Relaxed structures: P-3m1 MgCl2(0001) on F-43m BeTe(110)

10 cells of MgCl2(0001) on 5 of BeTe(110), with [14-50] along [1-11]; the film is strained by +4.5% and −4.7% in the plane and +0.4% along its normal. The learned potential PET-MAD placed the film on the substrate, for up to three pairs of terminations. DFT then relaxed up to 6 Å on each side of the interface, with the rest of the substrate held and the rest of the film rigid, and the same atoms of each slab alone.

The interface (50 Be, 80 Cl, 40 Mg and 50 Te atoms), relaxed in r2SCAN+rVV10:
220
Lattice="-7.983 5.6448 0 -3.9915 -11.2897 0 0 0 56" pbc="T T F"
Te -3.986 -9.989 7.017
Te -7.978 -4.344 7.017
Te -3.986 -4.344 7.017
Te -7.978 1.301 7.017
Te -3.986 1.301 7.017
Be -5.982 -8.877 7.658
Be -9.974 -3.232 7.658
Be -5.982 -3.232 7.658
Be -1.99 -3.232 7.658
Be -5.982 2.413 7.658
Be -3.989 -11.277 9.098
Be -7.981 -5.632 9.098
Be -3.989 -5.632 9.098
Be -7.981 0.013 9.098
Be -3.989 0.013 9.098
Te -9.976 -7.053 9.181
Te -5.985 -7.053 9.181
Te -9.976 -1.408 9.181
Te -5.985 -1.408 9.181
Te -1.993 -1.408 9.181
Te -3.99 -9.89 11.145
Te -7.981 -4.246 11.145
Te -3.989 -4.246 11.145
Te -7.981 1.399 11.145
Te -3.989 1.399 11.145
Be -5.985 -8.478 11.172
Be -9.977 -2.833 11.172
Be -5.985 -2.833 11.172
Be -1.994 -2.833 11.172
Be -5.985 2.812 11.172
Te -5.987 -7.056 13.142
Be -7.983 -5.645 13.142
Be -3.991 -5.645 13.142
Te -9.979 -1.411 13.142
Te -5.987 -1.411 13.142
Te -1.996 -1.411 13.142
Be -7.983 0 13.142
Be -3.991 0 13.142
Be 0 0 13.142
Te -5.987 4.234 13.142
Te -3.991 -9.879 15.138
Be -5.987 -8.467 15.138
Te -7.983 -4.234 15.138
Te -3.991 -4.234 15.138
Be -9.979 -2.822 15.138
Be -5.987 -2.822 15.138
Be -1.996 -2.822 15.138
Te -7.983 1.411 15.138
Te -3.991 1.411 15.138
Be -5.987 2.822 15.138
Te -5.987 -7.056 17.133
Be -7.983 -5.645 17.133
Be -3.991 -5.645 17.133
Te -9.979 -1.411 17.133
Te -5.987 -1.411 17.133
Te -1.996 -1.411 17.133
Be -7.983 0 17.133
Be -3.991 0 17.133
Be 0 0 17.133
Te -5.987 4.234 17.133
Te -3.991 -9.879 19.129
Be -5.987 -8.467 19.129
Te -7.983 -4.234 19.129
Te -3.991 -4.234 19.129
Be -9.979 -2.822 19.129
Be -5.987 -2.822 19.129
Be -1.996 -2.822 19.129
Te -7.983 1.411 19.129
Te -3.991 1.411 19.129
Be -5.987 2.822 19.129
Te -5.986 -7.067 21.124
Be -7.982 -5.652 21.105
Be -3.991 -5.651 21.105
Te -9.979 -1.423 21.13
Te -5.99 -1.425 21.134
Te -1.996 -1.423 21.132
Be -7.984 -0.007 21.103
Be -3.994 -0.01 21.102
Te -5.986 4.223 21.13
Be -7.982 5.635 21.103
Te -3.989 -9.877 23.103
Be -5.986 -8.468 23.145
Te -7.983 -4.23 23.108
Te -3.992 -4.222 23.105
Te -7.985 1.424 23.099
Te -3.993 1.416 23.098
Be -9.978 -2.817 23.161
Be -5.989 -2.813 23.173
Be -1.998 -2.809 23.172
Be -5.988 2.831 23.162
Be -7.987 -6.048 24.633
Be -3.99 -6.038 24.627
Be -7.976 -0.385 24.626
Be -3.992 -0.388 24.635
Be -7.987 5.248 24.639
Te -5.985 -7.179 25.218
Te -9.971 -1.51 25.231
Te -5.992 4.114 25.249
Te -5.986 -1.512 25.254
Te -2.002 -1.516 25.259
Cl -5.221 -10.321 28.741
Cl -3.249 -4.702 28.724
Cl -4.035 -1.299 28.721
Cl -7.643 -0.176 28.715
Cl -4.816 2.095 28.729
Cl -8.406 3.219 28.725
Cl -6.034 -6.947 28.827
Cl -9.611 -5.805 28.778
Cl -6.843 -3.58 28.753
Cl -10.443 -2.451 28.809
Mg -2.558 -2.79 30.078
Mg -6.159 -1.661 30.087
Mg -9.756 -0.53 30.123
Mg -3.36 0.597 30.101
Mg -6.949 1.725 30.087
Mg -7.752 5.113 30.121
Mg -4.564 -8.442 30.179
Mg -8.156 -7.309 30.157
Mg -5.362 -5.04 30.155
Mg -8.951 -3.919 30.168
Cl -6.693 -8.817 31.523
Cl -3.879 -6.52 31.528
Cl -7.485 -5.403 31.539
Cl -11.082 -4.297 31.537
Cl -4.675 -3.129 31.481
Cl -8.263 -2.001 31.499
Cl -1.894 -0.898 31.474
Cl -5.489 0.237 31.467
Cl -9.075 1.377 31.471
Cl -6.287 3.611 31.496
Cl -5.142 -10.184 34.586
Cl -5.94 -6.797 34.586
Cl -9.533 -5.668 34.586
Cl -3.146 -4.539 34.586
Cl -6.738 -3.41 34.586
Cl -10.331 -2.281 34.586
Cl -3.944 -1.152 34.586
Cl -7.537 -0.023 34.586
Cl -4.743 2.235 34.586
Cl -8.335 3.364 34.586
Mg -4.47 -8.286 35.957
Mg -8.063 -7.157 35.957
Mg -5.269 -4.899 35.957
Mg -8.861 -3.77 35.957
Mg -2.474 -2.641 35.957
Mg -6.067 -1.512 35.957
Mg -9.659 -0.383 35.957
Mg -3.273 0.746 35.957
Mg -6.865 1.875 35.957
Mg -7.663 5.262 35.957
Cl -6.594 -8.648 37.328
Cl -3.8 -6.39 37.328
Cl -7.393 -5.261 37.328
Cl -10.985 -4.132 37.328
Cl -4.598 -3.003 37.328
Cl -8.191 -1.874 37.328
Cl -1.804 -0.745 37.328
Cl -5.397 0.384 37.328
Cl -8.989 1.513 37.328
Cl -6.195 3.771 37.328
Cl -5.142 -10.184 40.451
Cl -5.94 -6.797 40.451
Cl -9.533 -5.668 40.451
Cl -3.146 -4.539 40.451
Cl -6.738 -3.41 40.451
Cl -10.331 -2.281 40.451
Cl -3.944 -1.152 40.451
Cl -7.537 -0.023 40.451
Cl -4.743 2.235 40.451
Cl -8.335 3.364 40.451
Mg -4.47 -8.286 41.822
Mg -8.063 -7.157 41.822
Mg -5.269 -4.899 41.822
Mg -8.861 -3.77 41.822
Mg -2.474 -2.641 41.822
Mg -6.067 -1.512 41.822
Mg -9.659 -0.383 41.822
Mg -3.273 0.746 41.822
Mg -6.865 1.875 41.822
Mg -7.663 5.262 41.822
Cl -6.594 -8.648 43.194
Cl -3.8 -6.39 43.194
Cl -7.393 -5.261 43.194
Cl -10.985 -4.132 43.194
Cl -4.598 -3.003 43.194
Cl -8.191 -1.874 43.194
Cl -1.804 -0.745 43.194
Cl -5.397 0.384 43.194
Cl -8.989 1.513 43.194
Cl -6.195 3.771 43.194
Cl -5.066 -10.06 46.266
Cl -5.864 -6.673 46.266
Cl -9.457 -5.544 46.266
Cl -3.07 -4.415 46.266
Cl -6.662 -3.286 46.266
Cl -10.255 -2.157 46.266
Cl -3.868 -1.028 46.266
Cl -7.461 0.101 46.266
Cl -4.667 2.359 46.266
Cl -8.259 3.488 46.266
Mg -4.392 -8.157 47.633
Mg -7.985 -7.028 47.633
Mg -11.577 -5.899 47.633
Mg -5.191 -4.77 47.633
Mg -8.783 -3.641 47.633
Mg -2.397 -2.512 47.633
Mg -5.989 -1.383 47.633
Mg -9.581 -0.254 47.633
Mg -3.195 0.875 47.633
Mg -6.787 2.004 47.633
Cl -6.513 -8.516 49.012
Cl -3.719 -6.258 49.012
Cl -7.311 -5.129 49.012
Cl -10.903 -4 49.012
Cl -4.517 -2.871 49.012
Cl -8.109 -1.743 49.012
Cl -1.723 -0.614 49.012
Cl -5.315 0.516 49.012
Cl -8.908 1.644 49.012
Cl -6.114 3.902 49.012

The strained slab of P-3m1 MgCl2(0001) alone (80 Cl and 40 Mg atoms), relaxed in r2SCAN+rVV10:
120
Lattice="-7.983 5.6448 0 -3.9915 -11.2897 0 0 0 33.6" pbc="T T F"
Cl -5.226 -10.334 6.673
Cl -6.024 -6.948 6.672
Cl -9.615 -5.819 6.674
Cl -3.229 -4.688 6.674
Cl -6.821 -3.561 6.673
Cl -10.414 -2.431 6.674
Cl -4.026 -1.303 6.674
Cl -7.619 -0.174 6.673
Cl -4.826 2.085 6.674
Cl -8.418 3.213 6.672
Mg -4.557 -8.433 8.053
Mg -8.148 -7.303 8.053
Mg -5.354 -5.046 8.053
Mg -8.947 -3.916 8.054
Mg -2.559 -2.787 8.054
Mg -6.153 -1.659 8.053
Mg -9.745 -0.529 8.053
Mg -3.359 0.6 8.053
Mg -6.951 1.728 8.053
Mg -7.75 5.116 8.053
Cl -6.675 -8.789 9.424
Cl -3.88 -6.532 9.423
Cl -7.472 -5.404 9.424
Cl -11.065 -4.273 9.423
Cl -4.678 -3.146 9.423
Cl -8.271 -2.015 9.424
Cl -1.885 -0.886 9.424
Cl -5.477 0.242 9.422
Cl -9.069 1.37 9.424
Cl -6.275 3.629 9.422
Cl -5.136 -10.192 12.502
Cl -5.935 -6.805 12.502
Cl -9.527 -5.676 12.502
Cl -3.141 -4.547 12.502
Cl -6.733 -3.418 12.502
Cl -10.325 -2.289 12.502
Cl -3.939 -1.16 12.502
Cl -7.531 -0.031 12.502
Cl -4.737 2.227 12.502
Cl -8.329 3.356 12.502
Mg -4.465 -8.294 13.873
Mg -8.057 -7.165 13.873
Mg -5.263 -4.907 13.873
Mg -8.855 -3.778 13.873
Mg -2.469 -2.649 13.873
Mg -6.061 -1.52 13.873
Mg -9.654 -0.391 13.873
Mg -3.267 0.738 13.873
Mg -6.86 1.867 13.873
Mg -7.658 5.254 13.873
Cl -6.589 -8.656 15.245
Cl -3.795 -6.398 15.245
Cl -7.387 -5.269 15.245
Cl -10.979 -4.14 15.245
Cl -4.593 -3.011 15.245
Cl -8.185 -1.882 15.245
Cl -1.799 -0.753 15.245
Cl -5.391 0.376 15.245
Cl -8.984 1.505 15.245
Cl -6.19 3.763 15.245
Cl -5.136 -10.192 18.367
Cl -5.935 -6.805 18.367
Cl -9.527 -5.676 18.367
Cl -3.141 -4.547 18.367
Cl -6.733 -3.418 18.367
Cl -10.325 -2.289 18.367
Cl -3.939 -1.16 18.367
Cl -7.531 -0.031 18.367
Cl -4.737 2.227 18.367
Cl -8.329 3.356 18.367
Mg -4.465 -8.294 19.739
Mg -8.057 -7.165 19.739
Mg -5.263 -4.907 19.739
Mg -8.855 -3.778 19.739
Mg -2.469 -2.649 19.739
Mg -6.061 -1.52 19.739
Mg -9.654 -0.391 19.739
Mg -3.267 0.738 19.739
Mg -6.86 1.867 19.739
Mg -7.658 5.254 19.739
Cl -6.589 -8.656 21.11
Cl -3.795 -6.398 21.11
Cl -7.387 -5.269 21.11
Cl -10.979 -4.14 21.11
Cl -4.593 -3.011 21.11
Cl -8.185 -1.882 21.11
Cl -1.799 -0.753 21.11
Cl -5.391 0.376 21.11
Cl -8.984 1.505 21.11
Cl -6.19 3.763 21.11
Cl -5.06 -10.068 24.182
Cl -5.859 -6.681 24.182
Cl -9.451 -5.552 24.182
Cl -3.065 -4.423 24.182
Cl -6.657 -3.294 24.182
Cl -10.249 -2.165 24.182
Cl -3.863 -1.036 24.182
Cl -7.455 0.093 24.182
Cl -4.661 2.351 24.182
Cl -8.254 3.48 24.182
Mg -4.387 -8.165 25.549
Mg -7.979 -7.036 25.549
Mg -11.571 -5.907 25.549
Mg -5.185 -4.778 25.549
Mg -8.777 -3.649 25.549
Mg -2.391 -2.52 25.549
Mg -5.983 -1.391 25.549
Mg -9.576 -0.262 25.549
Mg -3.189 0.867 25.549
Mg -6.782 1.996 25.549
Cl -6.507 -8.524 26.928
Cl -3.713 -6.266 26.928
Cl -7.306 -5.137 26.928
Cl -10.898 -4.008 26.928
Cl -4.511 -2.879 26.928
Cl -8.104 -1.751 26.928
Cl -1.717 -0.622 26.928
Cl -5.31 0.507 26.928
Cl -8.902 1.636 26.928
Cl -6.108 3.894 26.928
